Relaxed structures from a DFT study of K on Zn's site in ZnO (P63mc)

They can include metastable forms and reference structures, such as a clean host or a free molecule. Learned potentials proposed many of the starting structures, and made any amorphous part.

A periodic cell (1 K, 70 O and 69 Zn atoms, net moment 1 μB), relaxed in HSE06:
140
Lattice="0 11.2078 -5.2115 8.0885 -8.4059 -5.2115 -8.0885 -8.4059 -5.2115" pbc="T T T"
O -0.281 -3.562 -13.774
O -0.016 -9.421 -13.689
K 1.618 -4.838 -13.06
Zn -3.228 -1.867 -13.058
Zn -0.147 -7.623 -12.991
Zn -1.67 -4.634 -13.031
Zn -0.031 -1.825 -13.028
Zn 3.266 -1.825 -13.028
O 0.008 -13.041 -11.095
O -1.61 -10.27 -11.066
O 1.618 -10.267 -11.058
O -3.221 -7.461 -11.054
O 0.013 -7.479 -11.059
O 3.223 -7.479 -11.059
O -1.607 -4.671 -11.054
O -3.22 -1.88 -11.07
O -4.817 0.904 -11.096
O -0.003 -1.861 -11.042
O 3.239 -1.861 -11.042
O -1.616 0.94 -11.033
O 1.618 0.931 -11.042
O 4.851 0.94 -11.034
O 1.618 -4.675 -10.636
Zn -6.471 1.807 -10.649
Zn -0.041 -14.906 -10.455
Zn -4.841 -0.965 -10.464
Zn -1.604 -12.14 -10.409
Zn 1.618 -12.143 -10.417
Zn 0.001 -9.355 -10.406
Zn -1.605 -6.525 -10.421
Zn -3.232 -3.746 -10.447
Zn -0.02 -3.713 -10.362
Zn 3.255 -3.713 -10.361
Zn -1.619 -0.932 -10.426
Zn 1.618 -0.942 -10.42
Zn 4.854 -0.932 -10.426
Zn -3.234 1.878 -10.434
Zn 0.007 1.865 -10.411
Zn 3.229 1.865 -10.411
Zn 6.47 1.878 -10.434
Zn 1.618 -6.566 -10.329
O -6.471 1.313 -8.641
O -4.572 4.844 -8.562
O -3.23 -9.321 -8.464
O -1.607 -6.54 -8.451
O 4.842 -6.54 -8.451
O -3.23 -3.761 -8.47
O 6.466 -3.761 -8.47
O -6.471 -3.747 -8.478
O -4.838 -1.015 -8.477
O 1.618 4.672 -8.461
O -1.65 -12.074 -8.444
O 1.618 -12.129 -8.441
O 0.002 -9.336 -8.439
O 3.234 -9.336 -8.439
O 1.618 -6.58 -8.362
O -4.861 -6.543 -8.445
O -0.042 -3.706 -8.371
O 3.278 -3.706 -8.371
O -1.627 -0.921 -8.441
O 1.618 -0.935 -8.437
O 4.862 -0.921 -8.441
O -3.252 1.875 -8.444
O 0.007 1.858 -8.434
O 3.228 1.858 -8.434
O 6.488 1.875 -8.444
O -1.551 4.67 -8.442
O 4.786 4.67 -8.442
Zn -4.824 -10.291 -7.876
Zn 1.618 -4.66 -7.891
Zn 1.618 6.538 -7.853
Zn 1.618 -10.27 -7.806
Zn -1.625 -10.24 -7.799
Zn 4.86 -10.24 -7.8
Zn -3.23 -7.463 -7.839
Zn -0.013 -7.481 -7.781
Zn 3.248 -7.481 -7.781
Zn -4.856 -4.667 -7.847
Zn -1.627 -4.685 -7.796
Zn 4.863 -4.685 -7.796
Zn -6.471 -1.909 -7.817
Zn -3.201 -1.921 -7.825
Zn 6.436 -1.921 -7.825
Zn -0.002 -1.844 -7.793
Zn 3.238 -1.844 -7.792
Zn -4.706 0.783 -7.779
Zn -1.61 0.945 -7.82
Zn 1.618 0.923 -7.805
Zn 4.846 0.945 -7.82
Zn 0.031 3.728 -7.819
Zn 3.205 3.728 -7.818
Zn -3.184 3.772 -7.82
Zn -1.626 6.538 -7.847
O -3.22 -7.486 -5.875
O 6.455 -7.486 -5.875
O 1.618 -4.669 -5.872
O -4.861 -4.635 -5.884
O -3.243 -1.864 -5.855
O -1.633 6.526 -5.859
O 1.618 6.535 -5.867
O -0.036 9.31 -5.885
O -6.471 -7.49 -5.788
O -0.006 -7.479 -5.814
O 3.242 -7.479 -5.814
O -1.638 -4.676 -5.823
O 4.873 -4.676 -5.823
O -0.002 -1.853 -5.813
O 3.237 -1.853 -5.813
O -1.632 0.945 -5.843
O 1.618 0.929 -5.827
O -3.246 3.735 -5.843
O 0.002 3.725 -5.84
O 3.233 3.725 -5.84
Zn -0.012 7.441 -5.253
Zn -4.812 -6.5 -5.243
Zn -1.626 -6.543 -5.198
Zn 1.618 -6.526 -5.234
Zn 4.862 -6.543 -5.198
Zn -3.249 -3.734 -5.198
Zn 0.002 -3.747 -5.248
Zn 3.234 -3.747 -5.248
Zn -4.855 -0.95 -5.194
Zn -1.633 -0.928 -5.225
Zn 1.618 -0.932 -5.186
Zn 4.868 -0.928 -5.225
Zn -3.248 1.881 -5.209
Zn -0.003 1.862 -5.214
Zn 3.238 1.862 -5.214
Zn -1.621 4.66 -5.235
Zn 1.618 4.668 -5.237
O 0.002 -3.743 -3.262
O 3.234 -3.743 -3.262
O -1.623 -0.915 -3.253
O -3.203 -3.668 -3.232
O 1.618 -0.931 -3.195
O 0.007 1.863 -3.233
Zn -0.029 -1.885 -2.664
Zn -1.623 0.942 -2.628
Zn 1.618 0.946 -2.59
Zn 0.003 3.739 -2.636

The perfect supercell (70 O and 70 Zn atoms), relaxed in HSE06:
140
Lattice="0 11.2078 -5.2115 8.0885 -8.4059 -5.2115 -8.0885 -8.4059 -5.2115" pbc="T T T"
O 0 -9.34 -13.657
O 0 -3.736 -13.657
Zn 0 -7.472 -13.031
Zn -1.618 -4.67 -13.031
Zn 1.618 -4.67 -13.031
Zn -3.235 -1.868 -13.031
Zn 0 -1.868 -13.031
Zn 3.235 -1.868 -13.031
O 0 -13.076 -11.051
O -1.618 -10.274 -11.051
O 1.618 -10.274 -11.051
O -3.235 -7.472 -11.051
O 0 -7.472 -11.051
O 3.235 -7.472 -11.051
O -1.618 -4.67 -11.051
O 1.618 -4.67 -11.051
O -3.235 -1.868 -11.051
O 0 -1.868 -11.051
O 3.235 -1.868 -11.051
O -4.853 0.934 -11.051
O -1.618 0.934 -11.051
O 1.618 0.934 -11.051
O 4.853 0.934 -11.051
Zn 0 -14.944 -10.425
Zn -1.618 -12.142 -10.425
Zn 1.618 -12.142 -10.425
Zn 0 -9.34 -10.425
Zn -1.618 -6.538 -10.425
Zn 1.618 -6.538 -10.425
Zn -3.235 -3.736 -10.425
Zn 0 -3.736 -10.425
Zn 3.235 -3.736 -10.425
Zn -4.853 -0.934 -10.425
Zn -1.618 -0.934 -10.425
Zn 1.618 -0.934 -10.425
Zn 4.853 -0.934 -10.425
Zn -6.471 1.868 -10.425
Zn -3.235 1.868 -10.425
Zn 0 1.868 -10.425
Zn 3.235 1.868 -10.425
Zn 6.471 1.868 -10.425
O -1.618 -12.142 -8.446
O 1.618 -12.142 -8.446
O -3.235 -9.34 -8.446
O 0 -9.34 -8.446
O 3.235 -9.34 -8.446
O -4.853 -6.538 -8.446
O -1.618 -6.538 -8.446
O 1.618 -6.538 -8.446
O 4.853 -6.538 -8.446
O -6.471 -3.736 -8.446
O -3.235 -3.736 -8.446
O 0 -3.736 -8.446
O 3.235 -3.736 -8.446
O 6.471 -3.736 -8.446
O -4.853 -0.934 -8.446
O -1.618 -0.934 -8.446
O 1.618 -0.934 -8.446
O 4.853 -0.934 -8.446
O -6.471 1.868 -8.446
O -3.235 1.868 -8.446
O 0 1.868 -8.446
O 3.235 1.868 -8.446
O 6.471 1.868 -8.446
O -4.853 4.67 -8.446
O -1.618 4.67 -8.446
O 1.618 4.67 -8.446
O 4.853 4.67 -8.446
Zn -4.853 -10.274 -7.82
Zn -1.618 -10.274 -7.82
Zn 1.618 -10.274 -7.82
Zn 4.853 -10.274 -7.82
Zn -3.235 -7.472 -7.82
Zn 0 -7.472 -7.82
Zn 3.235 -7.472 -7.82
Zn -4.853 -4.67 -7.82
Zn -1.618 -4.67 -7.82
Zn 1.618 -4.67 -7.82
Zn 4.853 -4.67 -7.82
Zn -6.471 -1.868 -7.82
Zn -3.235 -1.868 -7.82
Zn 0 -1.868 -7.82
Zn 3.235 -1.868 -7.82
Zn 6.471 -1.868 -7.82
Zn -4.853 0.934 -7.82
Zn -1.618 0.934 -7.82
Zn 1.618 0.934 -7.82
Zn 4.853 0.934 -7.82
Zn -3.235 3.736 -7.82
Zn 0 3.736 -7.82
Zn 3.235 3.736 -7.82
Zn -1.618 6.538 -7.82
Zn 1.618 6.538 -7.82
O -6.471 -7.472 -5.84
O -3.235 -7.472 -5.84
O 0 -7.472 -5.84
O 3.235 -7.472 -5.84
O 6.471 -7.472 -5.84
O -4.853 -4.67 -5.84
O -1.618 -4.67 -5.84
O 1.618 -4.67 -5.84
O 4.853 -4.67 -5.84
O -3.235 -1.868 -5.84
O 0 -1.868 -5.84
O 3.235 -1.868 -5.84
O -1.618 0.934 -5.84
O 1.618 0.934 -5.84
O -3.235 3.736 -5.84
O 0 3.736 -5.84
O 3.235 3.736 -5.84
O -1.618 6.538 -5.84
O 1.618 6.538 -5.84
O 0 9.34 -5.84
Zn -4.853 -6.538 -5.214
Zn -1.618 -6.538 -5.214
Zn 1.618 -6.538 -5.214
Zn 4.853 -6.538 -5.214
Zn -3.235 -3.736 -5.214
Zn 0 -3.736 -5.214
Zn 3.235 -3.736 -5.214
Zn -4.853 -0.934 -5.214
Zn -1.618 -0.934 -5.214
Zn 1.618 -0.934 -5.214
Zn 4.853 -0.934 -5.214
Zn -3.235 1.868 -5.214
Zn 0 1.868 -5.214
Zn 3.235 1.868 -5.214
Zn -1.618 4.67 -5.214
Zn 1.618 4.67 -5.214
Zn 0 7.472 -5.214
O -3.235 -3.736 -3.234
O 0 -3.736 -3.234
O 3.235 -3.736 -3.234
O -1.618 -0.934 -3.234
O 1.618 -0.934 -3.234
O 0 1.868 -3.234
Zn 0 -1.868 -2.608
Zn -1.618 0.934 -2.608
Zn 1.618 0.934 -2.608
Zn 0 3.736 -2.608

A periodic cell (1 K, 70 O and 69 Zn atoms, charge -1), relaxed in HSE06:
140
Lattice="0 11.2078 -5.2115 8.0885 -8.4059 -5.2115 -8.0885 -8.4059 -5.2115" pbc="T T T"
O -0.336 -3.534 -13.801
O -0.042 -9.434 -13.673
Zn -3.242 -1.868 -13.055
Zn -0.016 -7.557 -13.048
Zn -1.674 -4.653 -13.042
K 1.618 -4.687 -12.983
Zn -0.049 -1.816 -13.038
Zn 3.284 -1.816 -13.037
O 0.005 -13.041 -11.097
O -1.624 -10.282 -11.059
O 1.618 -10.271 -11.058
O -3.231 -7.466 -11.054
O 0.005 -7.487 -11.06
O 3.231 -7.487 -11.06
O -1.612 -4.671 -11.058
O -3.232 -1.877 -11.069
O -4.82 0.911 -11.105
O -0.006 -1.871 -11.049
O 3.242 -1.871 -11.049
O -1.617 0.937 -11.036
O 1.618 0.924 -11.049
O 4.853 0.937 -11.036
Zn -0.032 -14.92 -10.466
O 1.618 -4.677 -10.534
Zn -6.471 1.814 -10.478
Zn -1.608 -12.149 -10.406
Zn 1.618 -12.144 -10.426
Zn -0.005 -9.354 -10.429
Zn 1.618 -6.591 -10.35
Zn -1.6 -6.536 -10.44
Zn -3.236 -3.741 -10.446
Zn 1.618 -0.95 -10.431
Zn -4.851 -0.937 -10.431
Zn -1.627 -0.935 -10.431
Zn 4.863 -0.935 -10.43
Zn -3.249 1.87 -10.424
Zn 0.004 1.858 -10.413
Zn 3.232 1.858 -10.413
Zn 6.485 1.87 -10.424
Zn -0.036 -3.718 -10.346
Zn 3.272 -3.718 -10.346
O -6.471 1.454 -8.601
O -4.517 4.872 -8.59
O -3.243 -9.321 -8.467
O -1.609 -6.548 -8.46
O 4.845 -6.548 -8.46
O -3.225 -3.768 -8.471
O 6.461 -3.768 -8.471
O -6.471 -3.736 -8.474
O -4.811 -1.028 -8.462
O 1.618 4.672 -8.468
O -1.668 -12.067 -8.441
O 1.618 -12.14 -8.441
O -0.003 -9.348 -8.448
O 3.239 -9.348 -8.448
O 1.618 -6.605 -8.364
O -4.864 -6.539 -8.448
O -0.053 -3.71 -8.358
O 3.289 -3.71 -8.358
O -1.615 -0.929 -8.448
O 1.618 -0.942 -8.448
O 4.851 -0.929 -8.448
O 0.006 1.85 -8.436
O 3.229 1.85 -8.436
O -3.243 1.866 -8.441
O 6.479 1.866 -8.441
O -1.538 4.668 -8.439
O 4.773 4.668 -8.439
Zn -4.843 -10.287 -7.858
Zn 1.618 -4.677 -7.933
Zn 1.618 -10.273 -7.82
Zn -1.637 -10.232 -7.801
Zn 4.873 -10.232 -7.801
Zn -3.237 -7.464 -7.844
Zn -0.017 -7.492 -7.791
Zn 3.253 -7.492 -7.791
Zn -4.86 -4.66 -7.849
Zn -1.635 -4.698 -7.792
Zn 4.871 -4.698 -7.792
Zn -6.471 -1.869 -7.833
Zn -3.202 -1.916 -7.822
Zn 6.438 -1.916 -7.822
Zn -0.002 -1.848 -7.795
Zn 3.238 -1.848 -7.795
Zn -4.837 0.849 -7.837
Zn -1.627 0.936 -7.823
Zn 1.618 0.916 -7.814
Zn 4.863 0.936 -7.823
Zn 0.037 3.719 -7.819
Zn 3.199 3.719 -7.818
Zn -3.179 3.753 -7.831
Zn -1.611 6.537 -7.843
Zn 1.618 6.539 -7.844
O -3.214 -7.492 -5.882
O 6.45 -7.492 -5.882
O 1.618 -4.677 -5.894
O -4.858 -4.635 -5.886
O -1.621 6.529 -5.858
O 1.618 6.542 -5.864
O -0.032 9.317 -5.893
O -6.471 -7.477 -5.807
O -0.006 -7.487 -5.819
O 3.242 -7.487 -5.819
O -1.634 -4.687 -5.82
O 4.87 -4.687 -5.82
O -3.229 -1.876 -5.847
O 0.002 -1.858 -5.82
O 3.234 -1.858 -5.82
O -1.622 0.94 -5.843
O 1.618 0.929 -5.838
O -3.241 3.735 -5.846
O 0.008 3.726 -5.84
O 3.228 3.726 -5.84
Zn -4.821 -6.514 -5.254
Zn 0.008 -3.753 -5.256
Zn 3.228 -3.753 -5.256
Zn -1.629 -6.554 -5.192
Zn 4.865 -6.554 -5.192
Zn 1.618 -6.529 -5.244
Zn -3.245 -3.744 -5.194
Zn -4.847 -0.948 -5.217
Zn -1.626 -0.932 -5.224
Zn 1.618 -0.932 -5.196
Zn 4.862 -0.932 -5.223
Zn -3.253 1.87 -5.228
Zn 0.001 1.862 -5.213
Zn 3.235 1.862 -5.213
Zn -1.616 4.665 -5.235
Zn 1.618 4.682 -5.23
Zn -0.001 7.469 -5.22
O 0.009 -3.74 -3.271
O 3.226 -3.74 -3.271
O -1.61 -0.915 -3.255
O -3.185 -3.661 -3.229
O 1.618 -0.927 -3.223
O 0.011 1.867 -3.237
Zn -0.01 -1.881 -2.647
Zn -1.616 0.942 -2.632
Zn 1.618 0.933 -2.58
Zn 0.007 3.746 -2.638

The perfect supercell (70 O and 70 Zn atoms), relaxed in DD-r2SCAN:
140
Lattice="0 11.2078 -5.2115 8.0885 -8.4059 -5.2115 -8.0885 -8.4059 -5.2115" pbc="T T T"
O 0 -9.34 -13.657
O 0 -3.736 -13.657
Zn 0 -7.472 -13.031
Zn -1.618 -4.67 -13.031
Zn 1.618 -4.67 -13.031
Zn -3.235 -1.868 -13.031
Zn 0 -1.868 -13.031
Zn 3.235 -1.868 -13.031
O 0 -13.076 -11.051
O -1.618 -10.274 -11.051
O 1.618 -10.274 -11.051
O -3.235 -7.472 -11.051
O 0 -7.472 -11.051
O 3.235 -7.472 -11.051
O -1.618 -4.67 -11.051
O 1.618 -4.67 -11.051
O -3.235 -1.868 -11.051
O 0 -1.868 -11.051
O 3.235 -1.868 -11.051
O -4.853 0.934 -11.051
O -1.618 0.934 -11.051
O 1.618 0.934 -11.051
O 4.853 0.934 -11.051
Zn 0 -14.944 -10.425
Zn -1.618 -12.142 -10.425
Zn 1.618 -12.142 -10.425
Zn 0 -9.34 -10.425
Zn -1.618 -6.538 -10.425
Zn 1.618 -6.538 -10.425
Zn -3.235 -3.736 -10.425
Zn 0 -3.736 -10.425
Zn 3.235 -3.736 -10.425
Zn -4.853 -0.934 -10.425
Zn -1.618 -0.934 -10.425
Zn 1.618 -0.934 -10.425
Zn 4.853 -0.934 -10.425
Zn -6.471 1.868 -10.425
Zn -3.235 1.868 -10.425
Zn 0 1.868 -10.425
Zn 3.235 1.868 -10.425
Zn 6.471 1.868 -10.425
O -1.618 -12.142 -8.445
O 1.618 -12.142 -8.445
O -3.235 -9.34 -8.445
O 0 -9.34 -8.445
O 3.235 -9.34 -8.445
O -4.853 -6.538 -8.445
O -1.618 -6.538 -8.445
O 1.618 -6.538 -8.445
O 4.853 -6.538 -8.445
O -6.471 -3.736 -8.445
O -3.235 -3.736 -8.445
O 0 -3.736 -8.445
O 3.235 -3.736 -8.445
O 6.471 -3.736 -8.445
O -4.853 -0.934 -8.445
O -1.618 -0.934 -8.445
O 1.618 -0.934 -8.445
O 4.853 -0.934 -8.445
O -6.471 1.868 -8.445
O -3.235 1.868 -8.445
O 0 1.868 -8.445
O 3.235 1.868 -8.445
O 6.471 1.868 -8.445
O -4.853 4.67 -8.445
O -1.618 4.67 -8.445
O 1.618 4.67 -8.445
O 4.853 4.67 -8.445
Zn -4.853 -10.274 -7.82
Zn -1.618 -10.274 -7.82
Zn 1.618 -10.274 -7.82
Zn 4.853 -10.274 -7.82
Zn -3.235 -7.472 -7.82
Zn 0 -7.472 -7.82
Zn 3.235 -7.472 -7.82
Zn -4.853 -4.67 -7.82
Zn -1.618 -4.67 -7.82
Zn 1.618 -4.67 -7.82
Zn 4.853 -4.67 -7.82
Zn -6.471 -1.868 -7.82
Zn -3.235 -1.868 -7.82
Zn 0 -1.868 -7.82
Zn 3.235 -1.868 -7.82
Zn 6.471 -1.868 -7.82
Zn -4.853 0.934 -7.82
Zn -1.618 0.934 -7.82
Zn 1.618 0.934 -7.82
Zn 4.853 0.934 -7.82
Zn -3.235 3.736 -7.82
Zn 0 3.736 -7.82
Zn 3.235 3.736 -7.82
Zn -1.618 6.538 -7.82
Zn 1.618 6.538 -7.82
O -6.471 -7.472 -5.84
O -3.235 -7.472 -5.84
O 0 -7.472 -5.84
O 3.235 -7.472 -5.84
O 6.471 -7.472 -5.84
O -4.853 -4.67 -5.84
O -1.618 -4.67 -5.84
O 1.618 -4.67 -5.84
O 4.853 -4.67 -5.84
O -3.235 -1.868 -5.84
O 0 -1.868 -5.84
O 3.235 -1.868 -5.84
O -1.618 0.934 -5.84
O 1.618 0.934 -5.84
O -3.235 3.736 -5.84
O 0 3.736 -5.84
O 3.235 3.736 -5.84
O -1.618 6.538 -5.84
O 1.618 6.538 -5.84
O 0 9.34 -5.84
Zn -4.853 -6.538 -5.214
Zn -1.618 -6.538 -5.214
Zn 1.618 -6.538 -5.214
Zn 4.853 -6.538 -5.214
Zn -3.235 -3.736 -5.214
Zn 0 -3.736 -5.214
Zn 3.235 -3.736 -5.214
Zn -4.853 -0.934 -5.214
Zn -1.618 -0.934 -5.214
Zn 1.618 -0.934 -5.214
Zn 4.853 -0.934 -5.214
Zn -3.235 1.868 -5.214
Zn 0 1.868 -5.214
Zn 3.235 1.868 -5.214
Zn -1.618 4.67 -5.214
Zn 1.618 4.67 -5.214
Zn 0 7.472 -5.214
O -3.235 -3.736 -3.234
O 0 -3.736 -3.234
O 3.235 -3.736 -3.234
O -1.618 -0.934 -3.234
O 1.618 -0.934 -3.234
O 0 1.868 -3.234
Zn 0 -1.868 -2.608
Zn -1.618 0.934 -2.608
Zn 1.618 0.934 -2.608
Zn 0 3.736 -2.608

The perfect supercell (70 O and 70 Zn atoms), relaxed in HISS:
140
Lattice="0 11.2078 -5.2115 8.0885 -8.4059 -5.2115 -8.0885 -8.4059 -5.2115" pbc="T T T"
O 0 -9.34 -13.657
O 0 -3.736 -13.657
Zn 0 -7.472 -13.031
Zn -1.618 -4.67 -13.031
Zn 1.618 -4.67 -13.031
Zn -3.235 -1.868 -13.031
Zn 0 -1.868 -13.031
Zn 3.235 -1.868 -13.031
O 0 -13.076 -11.051
O -1.618 -10.274 -11.051
O 1.618 -10.274 -11.051
O -3.235 -7.472 -11.051
O 0 -7.472 -11.051
O 3.235 -7.472 -11.051
O -1.618 -4.67 -11.051
O 1.618 -4.67 -11.051
O -3.235 -1.868 -11.051
O 0 -1.868 -11.051
O 3.235 -1.868 -11.051
O -4.853 0.934 -11.051
O -1.618 0.934 -11.051
O 1.618 0.934 -11.051
O 4.853 0.934 -11.051
Zn 0 -14.944 -10.425
Zn -1.618 -12.142 -10.425
Zn 1.618 -12.142 -10.425
Zn 0 -9.34 -10.425
Zn -1.618 -6.538 -10.425
Zn 1.618 -6.538 -10.425
Zn -3.235 -3.736 -10.425
Zn 0 -3.736 -10.425
Zn 3.235 -3.736 -10.425
Zn -4.853 -0.934 -10.425
Zn -1.618 -0.934 -10.425
Zn 1.618 -0.934 -10.425
Zn 4.853 -0.934 -10.425
Zn -6.471 1.868 -10.425
Zn -3.235 1.868 -10.425
Zn 0 1.868 -10.425
Zn 3.235 1.868 -10.425
Zn 6.471 1.868 -10.425
O -1.618 -12.142 -8.446
O 1.618 -12.142 -8.446
O -3.235 -9.34 -8.446
O 0 -9.34 -8.446
O 3.235 -9.34 -8.446
O -4.853 -6.538 -8.446
O -1.618 -6.538 -8.446
O 1.618 -6.538 -8.446
O 4.853 -6.538 -8.446
O -6.471 -3.736 -8.446
O -3.235 -3.736 -8.446
O 0 -3.736 -8.446
O 3.235 -3.736 -8.446
O 6.471 -3.736 -8.446
O -4.853 -0.934 -8.446
O -1.618 -0.934 -8.446
O 1.618 -0.934 -8.446
O 4.853 -0.934 -8.446
O -6.471 1.868 -8.446
O -3.235 1.868 -8.446
O 0 1.868 -8.446
O 3.235 1.868 -8.446
O 6.471 1.868 -8.446
O -4.853 4.67 -8.446
O -1.618 4.67 -8.446
O 1.618 4.67 -8.446
O 4.853 4.67 -8.446
Zn -4.853 -10.274 -7.819
Zn -1.618 -10.274 -7.819
Zn 1.618 -10.274 -7.819
Zn 4.853 -10.274 -7.819
Zn -3.235 -7.472 -7.819
Zn 0 -7.472 -7.819
Zn 3.235 -7.472 -7.819
Zn -4.853 -4.67 -7.819
Zn -1.618 -4.67 -7.819
Zn 1.618 -4.67 -7.819
Zn 4.853 -4.67 -7.819
Zn -6.471 -1.868 -7.819
Zn -3.235 -1.868 -7.819
Zn 0 -1.868 -7.819
Zn 3.235 -1.868 -7.819
Zn 6.471 -1.868 -7.819
Zn -4.853 0.934 -7.819
Zn -1.618 0.934 -7.819
Zn 1.618 0.934 -7.819
Zn 4.853 0.934 -7.819
Zn -3.235 3.736 -7.819
Zn 0 3.736 -7.819
Zn 3.235 3.736 -7.819
Zn -1.618 6.538 -7.819
Zn 1.618 6.538 -7.819
O -6.471 -7.472 -5.84
O -3.235 -7.472 -5.84
O 0 -7.472 -5.84
O 3.235 -7.472 -5.84
O 6.471 -7.472 -5.84
O -4.853 -4.67 -5.84
O -1.618 -4.67 -5.84
O 1.618 -4.67 -5.84
O 4.853 -4.67 -5.84
O -3.235 -1.868 -5.84
O 0 -1.868 -5.84
O 3.235 -1.868 -5.84
O -1.618 0.934 -5.84
O 1.618 0.934 -5.84
O -3.235 3.736 -5.84
O 0 3.736 -5.84
O 3.235 3.736 -5.84
O -1.618 6.538 -5.84
O 1.618 6.538 -5.84
O 0 9.34 -5.84
Zn -4.853 -6.538 -5.214
Zn -1.618 -6.538 -5.214
Zn 1.618 -6.538 -5.214
Zn 4.853 -6.538 -5.214
Zn -3.235 -3.736 -5.214
Zn 0 -3.736 -5.214
Zn 3.235 -3.736 -5.214
Zn -4.853 -0.934 -5.214
Zn -1.618 -0.934 -5.214
Zn 1.618 -0.934 -5.214
Zn 4.853 -0.934 -5.214
Zn -3.235 1.868 -5.214
Zn 0 1.868 -5.214
Zn 3.235 1.868 -5.214
Zn -1.618 4.67 -5.214
Zn 1.618 4.67 -5.214
Zn 0 7.472 -5.214
O -3.235 -3.736 -3.234
O 0 -3.736 -3.234
O 3.235 -3.736 -3.234
O -1.618 -0.934 -3.234
O 1.618 -0.934 -3.234
O 0 1.868 -3.234
Zn 0 -1.868 -2.608
Zn -1.618 0.934 -2.608
Zn 1.618 0.934 -2.608
Zn 0 3.736 -2.608

The perfect supercell (70 O and 70 Zn atoms), relaxed in r2SCAN:
140
Lattice="0 11.2078 -5.2115 8.0885 -8.4059 -5.2115 -8.0885 -8.4059 -5.2115" pbc="T T T"
O 0 -9.34 -13.658
O 0 -3.736 -13.658
Zn 0 -7.472 -13.03
Zn -1.618 -4.67 -13.03
Zn 1.618 -4.67 -13.03
Zn -3.235 -1.868 -13.03
Zn 0 -1.868 -13.03
Zn 3.235 -1.868 -13.03
O 0 -13.076 -11.052
O -1.618 -10.274 -11.052
O 1.618 -10.274 -11.052
O -3.235 -7.472 -11.052
O 0 -7.472 -11.052
O 3.235 -7.472 -11.052
O -1.618 -4.67 -11.052
O 1.618 -4.67 -11.052
O -3.235 -1.868 -11.052
O 0 -1.868 -11.052
O 3.235 -1.868 -11.052
O -4.853 0.934 -11.052
O -1.618 0.934 -11.052
O 1.618 0.934 -11.052
O 4.853 0.934 -11.052
Zn 0 -14.944 -10.425
Zn -1.618 -12.142 -10.425
Zn 1.618 -12.142 -10.425
Zn 0 -9.34 -10.425
Zn -1.618 -6.538 -10.425
Zn 1.618 -6.538 -10.425
Zn -3.235 -3.736 -10.425
Zn 0 -3.736 -10.425
Zn 3.235 -3.736 -10.425
Zn -4.853 -0.934 -10.425
Zn -1.618 -0.934 -10.425
Zn 1.618 -0.934 -10.425
Zn 4.853 -0.934 -10.425
Zn -6.471 1.868 -10.425
Zn -3.235 1.868 -10.425
Zn 0 1.868 -10.425
Zn 3.235 1.868 -10.425
Zn 6.471 1.868 -10.425
O -1.618 -12.142 -8.446
O 1.618 -12.142 -8.446
O -3.235 -9.34 -8.446
O 0 -9.34 -8.446
O 3.235 -9.34 -8.446
O -4.853 -6.538 -8.446
O -1.618 -6.538 -8.446
O 1.618 -6.538 -8.446
O 4.853 -6.538 -8.446
O -6.471 -3.736 -8.446
O -3.235 -3.736 -8.446
O 0 -3.736 -8.446
O 3.235 -3.736 -8.446
O 6.471 -3.736 -8.446
O -4.853 -0.934 -8.446
O -1.618 -0.934 -8.446
O 1.618 -0.934 -8.446
O 4.853 -0.934 -8.446
O -6.471 1.868 -8.446
O -3.235 1.868 -8.446
O 0 1.868 -8.446
O 3.235 1.868 -8.446
O 6.471 1.868 -8.446
O -4.853 4.67 -8.446
O -1.618 4.67 -8.446
O 1.618 4.67 -8.446
O 4.853 4.67 -8.446
Zn -4.853 -10.274 -7.819
Zn -1.618 -10.274 -7.819
Zn 1.618 -10.274 -7.819
Zn 4.853 -10.274 -7.819
Zn -3.235 -7.472 -7.819
Zn 0 -7.472 -7.819
Zn 3.235 -7.472 -7.819
Zn -4.853 -4.67 -7.819
Zn -1.618 -4.67 -7.819
Zn 1.618 -4.67 -7.819
Zn 4.853 -4.67 -7.819
Zn -6.471 -1.868 -7.819
Zn -3.235 -1.868 -7.819
Zn 0 -1.868 -7.819
Zn 3.235 -1.868 -7.819
Zn 6.471 -1.868 -7.819
Zn -4.853 0.934 -7.819
Zn -1.618 0.934 -7.819
Zn 1.618 0.934 -7.819
Zn 4.853 0.934 -7.819
Zn -3.235 3.736 -7.819
Zn 0 3.736 -7.819
Zn 3.235 3.736 -7.819
Zn -1.618 6.538 -7.819
Zn 1.618 6.538 -7.819
O -6.471 -7.472 -5.84
O -3.235 -7.472 -5.84
O 0 -7.472 -5.84
O 3.235 -7.472 -5.84
O 6.471 -7.472 -5.84
O -4.853 -4.67 -5.84
O -1.618 -4.67 -5.84
O 1.618 -4.67 -5.84
O 4.853 -4.67 -5.84
O -3.235 -1.868 -5.84
O 0 -1.868 -5.84
O 3.235 -1.868 -5.84
O -1.618 0.934 -5.84
O 1.618 0.934 -5.84
O -3.235 3.736 -5.84
O 0 3.736 -5.84
O 3.235 3.736 -5.84
O -1.618 6.538 -5.84
O 1.618 6.538 -5.84
O 0 9.34 -5.84
Zn -4.853 -6.538 -5.213
Zn -1.618 -6.538 -5.213
Zn 1.618 -6.538 -5.213
Zn 4.853 -6.538 -5.213
Zn -3.235 -3.736 -5.213
Zn 0 -3.736 -5.213
Zn 3.235 -3.736 -5.213
Zn -4.853 -0.934 -5.213
Zn -1.618 -0.934 -5.213
Zn 1.618 -0.934 -5.213
Zn 4.853 -0.934 -5.213
Zn -3.235 1.868 -5.213
Zn 0 1.868 -5.213
Zn 3.235 1.868 -5.213
Zn -1.618 4.67 -5.213
Zn 1.618 4.67 -5.213
Zn 0 7.472 -5.213
O -3.235 -3.736 -3.235
O 0 -3.736 -3.235
O 3.235 -3.736 -3.235
O -1.618 -0.934 -3.235
O 1.618 -0.934 -3.235
O 0 1.868 -3.235
Zn 0 -1.868 -2.607
Zn -1.618 0.934 -2.607
Zn 1.618 0.934 -2.607
Zn 0 3.736 -2.607
